Relaxed structures: Fm-3m Li3Sb(110) on F-43m BN(110)

1 cell of Li3Sb(110) on 3 of BN(110), with [1-10] along [1-1-2]; the film is strained by −4.2% and −4.2% in the plane and +0.2% along its normal. The learned potential PET-MAD placed the film on the substrate, for up to three pairs of terminations. DFT then relaxed up to 6 Å on each side of the interface, with the rest of the substrate held and the rest of the film rigid, and the same atoms of each slab alone.

The interface (33 B, 30 Li, 33 N and 10 Sb atoms), relaxed in r2SCAN+rVV10:
106
Lattice="2.5531 3.6106 0 -5.1061 3.6106 0 0 0 50.4" pbc="T T F"
N -3.83 2.765 7.307
N -1.277 2.765 7.307
N 1.276 2.765 7.307
B -2.554 3.421 7.526
B 0 3.421 7.526
B -2.554 7.031 7.526
N 0 0.923 8.547
B -1.277 1.801 8.53
N -2.553 4.534 8.547
N 0 4.534 8.547
B -3.83 5.412 8.53
B -1.277 5.412 8.53
N -1.277 2.706 9.854
N 1.276 2.706 9.854
B -2.553 3.607 9.871
B 0 3.607 9.871
N -1.277 6.317 9.854
B -2.553 7.217 9.871
N 0 0.903 11.123
B -1.276 1.805 11.123
B 1.277 1.805 11.123
N -2.553 4.513 11.123
N 0 4.513 11.123
B -1.276 5.416 11.123
B 0 0 12.399
N -3.83 2.708 12.399
N -1.276 2.708 12.399
N 1.276 2.708 12.399
B -2.553 3.611 12.399
B 0 3.611 12.399
N 0 0.903 13.676
B -1.276 1.805 13.676
B 1.277 1.805 13.676
N -2.553 4.513 13.676
N 0 4.513 13.676
B -1.276 5.416 13.676
B 0 0 14.952
N -3.83 2.708 14.952
N -1.276 2.708 14.952
N 1.276 2.708 14.952
B -2.553 3.611 14.952
B 0 3.611 14.952
N 0 0.903 16.229
B -1.276 1.805 16.229
B 1.277 1.805 16.229
N -2.553 4.513 16.229
N 0 4.513 16.229
B -1.276 5.416 16.229
N -1.27 2.71 17.503
N 1.267 2.7 17.486
B -2.547 3.6 17.48
B 0.004 3.614 17.504
B 2.541 3.602 17.508
N -1.276 6.314 17.516
N -0.02 0.896 18.812
B -1.27 1.804 18.826
N -2.554 4.521 18.784
N 0.015 4.539 18.828
B -3.845 5.387 18.779
B -1.273 5.406 18.828
B -2.554 3.446 19.812
N 1.27 2.644 19.983
B 0.039 3.484 19.951
B -2.6 7.088 19.992
N -3.825 2.766 20.1
N -1.278 2.815 20.051
Li 1.149 1.69 21.775
Li -1.169 3.2 22.055
Li -1.256 6.019 22.154
Sb 1.302 4.25 22.354
Li 0.085 2.413 24.339
Sb -2.524 4.245 24.302
Li 0.036 5.173 24.539
Li -2.509 6.922 24.525
Li -1.23 3.344 26.78
Sb 1.323 4.246 26.78
Li -3.783 5.149 26.78
Li -1.23 6.051 26.78
Li 0.047 2.441 29.093
Sb -2.506 4.246 29.093
Li 0.047 5.149 29.093
Li -2.506 6.954 29.093
Li -1.23 3.344 31.405
Sb 1.323 4.246 31.405
Li -3.783 5.149 31.405
Li -1.23 6.051 31.405
Li 0.047 2.441 33.718
Sb -2.506 4.246 33.718
Li 0.047 5.149 33.718
Li -2.506 6.954 33.718
Li -1.23 3.344 36.031
Sb 1.323 4.246 36.031
Li -3.783 5.149 36.031
Li -1.23 6.051 36.031
Li 0.047 2.441 38.344
Sb -2.506 4.246 38.344
Li 0.047 5.149 38.344
Li -2.506 6.954 38.344
Li -1.277 3.373 40.617
Li -3.738 5.114 40.616
Sb 1.319 4.245 40.713
Li -1.23 6.048 40.668
Li 0.045 2.438 42.647
Sb -2.511 4.242 42.94
Li -0.089 5.241 43.006
Li -2.375 6.858 43.002

The strained slab of Fm-3m Li3Sb(110) alone (30 Li and 10 Sb atoms), relaxed in r2SCAN+rVV10:
40
Lattice="2.5531 3.6106 0 -5.1061 3.6106 0 0 0 34.56" pbc="T T F"
Li 1.175 1.731 6.816
Li -1.111 3.35 6.822
Sb 1.309 4.344 6.923
Li -1.244 6.151 7.234
Li 0.04 2.538 9.147
Sb -2.521 4.346 9.14
Li 0.083 5.214 9.252
Li -2.567 7.087 9.252
Li -1.243 3.442 11.517
Sb 1.31 4.345 11.517
Li -3.796 5.247 11.517
Li -1.243 6.15 11.517
Li 0.034 2.539 13.83
Sb -2.519 4.345 13.83
Li 0.034 5.247 13.83
Li -2.519 7.053 13.83
Li -1.243 3.442 16.143
Sb 1.31 4.345 16.143
Li -3.796 5.247 16.143
Li -1.243 6.15 16.143
Li 0.034 2.539 18.456
Sb -2.519 4.345 18.456
Li 0.034 5.247 18.456
Li -2.519 7.053 18.456
Li -1.243 3.442 20.768
Sb 1.31 4.345 20.768
Li -3.796 5.247 20.768
Li -1.243 6.15 20.768
Li 0.034 2.539 23.081
Sb -2.519 4.345 23.081
Li 0.034 5.247 23.081
Li -2.519 7.053 23.081
Li -1.29 3.471 25.354
Sb 1.307 4.343 25.45
Li -3.751 5.212 25.353
Li -1.243 6.147 25.405
Li 0.032 2.536 27.385
Sb -2.524 4.34 27.678
Li -0.102 5.339 27.744
Li -2.387 6.956 27.739
